Relaxed surfaces of ScNiC2 (Amm2)

Miller indices refer to the conventional cell with roughly a = 3.3 Å, b = 4.4 Å, c = 5.8 Å. A slab's termination, or an adsorbate's site, needn't be the most stable one. Unless it was free, the lattice is the bulk crystal's, which may come from another functional.

A (111) slab (6 C, 3 Ni and 3 Sc atoms), relaxed in r2SCAN with the first 5 atoms held:
12
Lattice="3.6567 0 0 0.9746 4.8161 0 0 0 20.8229" pbc="T T F"
C 2.801 1.255 6.439
C 3.63 0.34 6.906
Sc 1.022 2.539 7.066
Ni 2.737 4.723 7.361
C 2.837 3.326 8.602
Sc 3.604 0.019 9.442
C 3.666 2.568 9.373
Ni 1.803 2.172 9.794
C 1.853 0.806 11.125
C 3.597 4.668 11.745
Sc 3.65 2.226 11.794
Ni 1.731 4.234 11.901

A (111) slab (6 C, 3 Ni and 3 Sc atoms), relaxed in r2SCAN with the first 7 atoms held:
12
Lattice="3.6567 0 0 0.9746 4.8161 0 0 0 20.8229" pbc="T T F"
Ni 1.744 4.24 6.405
Sc 3.658 2.223 6.562
C 3.61 4.665 6.589
C 1.863 0.788 7.232
Ni 1.806 2.124 8.602
Sc 4.628 4.814 8.864
C 3.664 2.531 8.981
C 2.857 3.3 9.762
Ni 2.749 4.718 10.971
Sc 1.039 2.533 11.268
C 3.643 0.333 11.429
C 2.815 1.247 11.897

A (111) slab with H added as an adsorbate (12 C, 1 H, 6 Ni and 6 Sc atoms), relaxed in r2SCAN with the first 10 atoms held:
25
Lattice="-2.6822 4.8161 0 -4.6313 -4.8161 0 0 0 20.8229" pbc="T T F"
C -4.513 1.255 6.439
C -0.856 1.255 6.439
C -4.658 -4.476 6.906
C -3.683 0.34 6.906
Sc -3.609 -2.277 7.066
Sc -2.634 2.539 7.066
Ni -5.551 -0.093 7.361
Ni -1.894 -0.093 7.361
C -5.451 -1.49 8.602
C -1.794 -1.49 8.602
C -4.618 -2.228 9.386
Sc -0.062 0.024 9.426
C -3.64 2.563 9.365
Sc -3.688 0.014 9.451
Ni -2.826 -2.705 9.699
Ni -1.854 2.198 9.835
C -5.407 0.802 11.053
C -1.821 0.81 11.144
C -4.662 -0.141 11.718
Sc -4.546 -2.563 11.787
C -0.975 -0.066 11.754
Sc -3.739 2.281 11.783
Ni -6.525 -0.578 11.85
Ni -2.835 -0.512 12.075
H -2.837 -1.863 12.927

A (111) slab (12 C, 6 Ni and 6 Sc atoms), relaxed in HSE06+D4 with the first 10 atoms held:
24
Lattice="-2.6822 4.8161 0 -4.6313 -4.8161 0 0 0 20.8229" pbc="T T F"
C -4.513 1.255 6.439
C -0.856 1.255 6.439
C -4.658 -4.476 6.906
C -3.683 0.34 6.906
Sc -3.609 -2.277 7.066
Sc -2.634 2.539 7.066
Ni -5.551 -0.093 7.361
Ni -1.894 -0.093 7.361
C -5.451 -1.49 8.602
C -1.794 -1.49 8.602
C -4.621 -2.258 9.354
Sc -3.71 -0.011 9.406
Sc -0.054 -0.011 9.406
C -3.647 2.558 9.354
Ni -2.817 -2.66 9.751
Ni -1.843 2.156 9.751
C -5.48 0.75 11.051
C -1.823 0.75 11.051
Sc -4.654 -2.645 11.717
C -4.718 -0.192 11.671
C -1.061 -0.192 11.671
Sc -3.68 2.171 11.717
Ni -6.575 -0.621 11.849
Ni -2.918 -0.621 11.849

A (111) slab with H added as an adsorbate (12 C, 1 H, 6 Ni and 6 Sc atoms), relaxed in HSE06+D4 with the first 10 atoms held:
25
Lattice="-2.6822 4.8161 0 -4.6313 -4.8161 0 0 0 20.8229" pbc="T T F"
C -4.513 1.255 6.439
C -0.856 1.255 6.439
C -4.658 -4.476 6.906
C -3.683 0.34 6.906
Sc -3.609 -2.277 7.066
Sc -2.634 2.539 7.066
Ni -5.551 -0.093 7.361
Ni -1.894 -0.093 7.361
C -5.451 -1.49 8.602
C -1.794 -1.49 8.602
C -3.637 2.55 9.345
C -4.615 -2.231 9.371
Sc -3.691 -0.009 9.41
Sc -0.072 -0.011 9.395
Ni -2.814 -2.723 9.652
Ni -1.838 2.174 9.783
C -5.414 0.763 10.998
C -1.834 0.758 11.07
C -4.689 -0.197 11.638
Sc -4.556 -2.61 11.713
C -1.001 -0.11 11.685
Sc -3.747 2.246 11.707
Ni -6.536 -0.606 11.803
Ni -2.845 -0.553 12.004
H -2.86 -1.92 12.839
